Relaxed structures from a DFT study of these cases:
- Zr (P63/mmc)
- pseudomorphic Zr on bare TaC(100)

They can include metastable forms and reference structures, such as a clean host or a free molecule. Learned potentials proposed many of the starting structures, and made any amorphous part.

Whole layers (C8Ta8Zr, net moment 0.8 μB), relaxed in r2SCAN+rVV10 with the first 4 atoms held:
17
Lattice="2.6203 -1.7468 0 1.7468 2.6203 0 0 0 37.6" pbc="T T F"
Ta 0 0 2
C 2.184 0.437 2
C 0 0 4.227
Ta 2.184 0.437 4.227
Ta 0 0 6.454
C 2.184 0.437 6.455
C 0 0 8.658
Ta 2.184 0.437 8.706
Ta 0 0 10.883
C 2.184 0.437 10.92
C 0 0 13.128
Ta 2.184 0.437 13.115
Ta 0 0 15.34
C 2.184 0.437 15.361
Ta 2.184 0.437 17.482
C 0 0 17.719
Zr 2.184 0.437 20.422

Whole layers (C8Ta8Zr, net moment 0.7 μB), relaxed in r2SCAN+rVV10 with the first 4 atoms held:
17
Lattice="2.6203 -1.7468 0 1.7468 2.6203 0 0 0 37.6" pbc="T T F"
Ta 0 0 2
C 2.184 0.437 2
C 0 0 4.227
Ta 2.184 0.437 4.227
Ta 0 0 6.442
C 2.184 0.437 6.458
C 0.001 0 8.65
Ta 2.184 0.436 8.715
Ta 0.001 0 10.886
C 2.184 0.436 10.911
C 0.001 0 13.135
Ta 2.184 0.436 13.096
Ta 0.001 -0.001 15.391
C 2.184 0.436 15.351
Ta 2.184 0.436 17.517
C 0.001 -0.001 17.596
Zr 0.001 0 19.81

Whole layers (C8Ta8Zr, net moment 0.5 μB), relaxed in PBEsol with the first 4 atoms held:
17
Lattice="2.6203 -1.7468 0 1.7468 2.6203 0 0 0 37.6" pbc="T T F"
Ta 0 0 2
C 2.184 0.437 2
C 0 0 4.227
Ta 2.184 0.437 4.227
Ta 0 0 6.433
C 2.184 0.437 6.444
C 0 0 8.633
Ta 2.184 0.437 8.687
Ta 0 0 10.857
C 2.184 0.437 10.881
C 0 0 13.093
Ta 2.184 0.437 13.065
Ta 0 0 15.337
C 2.184 0.437 15.302
Ta 2.184 0.437 17.449
C 0 0 17.545
Zr 0 0 19.731

Whole layers (C8Ta8Zr, net moment 0.3 μB), relaxed in rev-vdW-DF2 with the first 4 atoms held:
17
Lattice="2.6203 -1.7468 0 1.7468 2.6203 0 0 0 37.6" pbc="T T F"
Ta 0 0 2
C 2.184 0.437 2
C 0 0 4.227
Ta 2.184 0.437 4.227
Ta 0 0 6.449
C 2.184 0.437 6.465
C 0 0 8.665
Ta 2.184 0.437 8.725
Ta 0 0 10.907
C 2.184 0.437 10.932
Ta 2.184 0.437 13.128
C 0 0 13.159
Ta 0 0 15.42
C 2.184 0.437 15.383
Ta 2.184 0.437 17.547
C 0 0 17.645
Zr 0 0 19.854

Whole layers (C8Ta8Zr, net moment 0.6 μB), relaxed in RPBE with the first 4 atoms held:
17
Lattice="2.6203 -1.7468 0 1.7468 2.6203 0 0 0 37.6" pbc="T T F"
Ta 0 0 2
C 2.184 0.437 2
C 0 0 4.227
Ta 2.184 0.437 4.227
Ta 0 0 6.47
C 2.184 0.437 6.491
C 0 0 8.708
Ta 2.184 0.437 8.775
Ta 0 0 10.972
C 2.184 0.437 10.999
C 0 0 13.248
Ta 2.184 0.437 13.212
Ta 0 0 15.532
C 2.184 0.437 15.491
Ta 2.184 0.437 17.677
C 0 0 17.779
Zr 0 0 20.005

Whole layers (C8Ta8Zr2, net moment 0.5 μB), relaxed in r2SCAN+rVV10 with the first 4 atoms held:
18
Lattice="2.6203 -1.7468 0 1.7468 2.6203 0 0 0 37.6" pbc="T T F"
Ta 0 0 2
C 2.184 0.437 2
C 0 0 4.227
Ta 2.184 0.437 4.227
Ta 0 0 6.458
C 2.184 0.437 6.454
C 0 0 8.657
Ta 2.184 0.437 8.713
Ta 0 0 10.88
C 2.184 0.437 10.926
C 0 0 13.13
Ta 2.184 0.437 13.131
Ta 0 0 15.376
C 2.184 0.437 15.355
Ta 2.184 0.437 17.484
C 0 0 17.647
Zr 0 0 19.966
Zr 2.184 0.437 22.129

Whole layers (C8Ta8Zr2, net moment 0.6 μB), relaxed in r2SCAN+rVV10 with the first 4 atoms held:
18
Lattice="2.6203 -1.7468 0 1.7468 2.6203 0 0 0 37.6" pbc="T T F"
Ta 0 0 2
C 2.184 0.437 2
C 0 0 4.227
Ta 2.184 0.437 4.227
Ta 0 0 6.466
C 2.184 0.437 6.452
C 0 0 8.664
Ta 2.184 0.437 8.705
Ta 0 0 10.881
C 2.184 0.437 10.932
C 0 0 13.129
Ta 2.183 0.437 13.153
Ta 0 0 15.36
C 2.184 0.437 15.355
Ta 2.184 0.436 17.459
C 0.001 0 17.794
Zr 3.493 -0.436 20.089
Zr 1.308 -0.872 22.248

Whole layers (C8Ta8Zr2, net moment 0.4 μB), relaxed in PBEsol with the first 4 atoms held:
18
Lattice="2.6203 -1.7468 0 1.7468 2.6203 0 0 0 37.6" pbc="T T F"
Ta 0 0 2
C 2.184 0.437 2
C 0 0 4.227
Ta 2.184 0.437 4.227
Ta 0 0 6.443
C 2.184 0.437 6.441
C 0 0 8.638
Ta 2.184 0.437 8.684
Ta 0 0 10.852
C 2.184 0.437 10.89
C 0 0 13.088
Ta 2.184 0.437 13.089
Ta 0 0 15.321
C 2.184 0.437 15.304
Ta 2.184 0.437 17.424
C 0 0 17.581
Zr 0 0 19.873
Zr 2.184 0.437 21.998

Whole layers (C8Ta8Zr2, net moment 0.3 μB), relaxed in rev-vdW-DF2 with the first 4 atoms held:
18
Lattice="2.6203 -1.7468 0 1.7468 2.6203 0 0 0 37.6" pbc="T T F"
Ta 0 0 2
C 2.184 0.437 2
C 0 0 4.227
Ta 2.184 0.437 4.227
Ta 0 0 6.461
C 2.184 0.437 6.462
C 0 0 8.671
Ta 2.184 0.437 8.723
Ta 0 0 10.902
C 2.184 0.437 10.944
C 0 0 13.155
Ta 2.184 0.437 13.157
Ta 0 0 15.406
C 2.184 0.437 15.388
Ta 2.184 0.437 17.525
C 0 0 17.685
Zr 0 0 19.997
Zr 2.184 0.437 22.15

Whole layers (C8Ta8Zr2, net moment 0.5 μB), relaxed in RPBE with the first 4 atoms held:
18
Lattice="2.6203 -1.7468 0 1.7468 2.6203 0 0 0 37.6" pbc="T T F"
Ta 0 0 2
C 2.184 0.437 2
C 0 0 4.227
Ta 2.184 0.437 4.227
Ta 0 0 6.485
C 2.184 0.437 6.488
C 0 0 8.715
Ta 2.184 0.437 8.773
Ta 0 0 10.967
C 2.184 0.437 11.014
C 0 0 13.245
Ta 2.184 0.437 13.245
Ta 0 0 15.516
C 2.184 0.437 15.498
Ta 2.184 0.437 17.652
C 0 0 17.828
Zr 0 0 20.17
Zr 2.184 0.437 22.369

Whole layers (C8Ta8Zr3, net moment 0.4 μB), relaxed in r2SCAN+rVV10 with the first 4 atoms held:
19
Lattice="2.6203 -1.7468 0 1.7468 2.6203 0 0 0 37.6" pbc="T T F"
Ta 0 0 2
C 2.184 0.437 2
C 0 0 4.227
Ta 2.184 0.437 4.227
Ta 0 0 6.452
C 2.183 0.437 6.454
Ta 2.183 0.436 8.71
C 1.747 2.62 8.654
C 2.183 0.436 10.918
Ta 1.746 2.619 10.88
Ta 2.183 0.436 13.115
C 1.746 2.619 13.129
C 2.183 0.435 15.354
Ta 1.746 2.619 15.376
Ta 2.183 0.435 17.494
C 1.746 2.619 17.623
Zr 1.746 2.619 19.919
Zr 2.182 0.435 22.28
Zr 1.745 2.618 24.427

Whole layers (C8Ta8Zr3, net moment 0.2 μB), relaxed in PBEsol with the first 4 atoms held:
19
Lattice="2.6203 -1.7468 0 1.7468 2.6203 0 0 0 37.6" pbc="T T F"
Ta 0 0 2
C 2.184 0.437 2
C 0 0 4.227
Ta 2.184 0.437 4.227
Ta 0 0 6.438
C 2.184 0.437 6.441
C 0 0.001 8.635
Ta 2.184 0.437 8.682
Ta 0.001 0.001 10.854
C 2.184 0.437 10.883
C 0.001 0.001 13.088
Ta 2.184 0.438 13.078
Ta 0 0.001 15.321
C 2.184 0.438 15.304
Ta 2.184 0.438 17.433
C 0.001 0.001 17.561
Zr 0.001 0.001 19.832
Zr 2.185 0.439 22.142
Zr 0.002 0.003 24.223

Whole layers (C8Ta8Zr3), relaxed in rev-vdW-DF2 with the first 4 atoms held:
19
Lattice="2.6203 -1.7468 0 1.7468 2.6203 0 0 0 37.6" pbc="T T F"
Ta 0 0 2
C 2.184 0.437 2
C 0 0 4.227
Ta 2.184 0.437 4.227
Ta 0 0 6.456
C 2.184 0.437 6.461
C 0 0 8.667
Ta 2.184 0.437 8.72
Ta 0 0 10.902
C 2.184 0.437 10.935
Ta 2.184 0.437 13.142
C 0 0 13.154
Ta 0 0 15.405
C 2.183 0.437 15.386
Ta 2.184 0.437 17.534
C 0 0 17.661
Zr 0 0 19.953
Zr 2.184 0.437 22.302
Zr 0 0 24.415

Whole layers (C8Ta8Zr3, net moment 0.3 μB), relaxed in RPBE with the first 4 atoms held:
19
Lattice="2.6203 -1.7468 0 1.7468 2.6203 0 0 0 37.6" pbc="T T F"
Ta 0 0 2
C 2.184 0.437 2
C 0 0 4.227
Ta 2.184 0.437 4.227
Ta 0 0 6.48
C 2.184 0.437 6.488
C 0 0 8.711
Ta 2.183 0.437 8.77
Ta 2.62 -1.747 10.967
C 2.183 0.437 11.005
C 2.62 -1.747 13.244
Ta 2.183 0.437 13.23
Ta 2.62 -1.747 15.518
C 2.183 0.437 15.496
Ta 2.183 0.437 17.663
C 2.62 -1.747 17.803
Zr 2.62 -1.747 20.112
Zr 2.183 0.437 22.562
Zr 2.62 -1.747 24.731
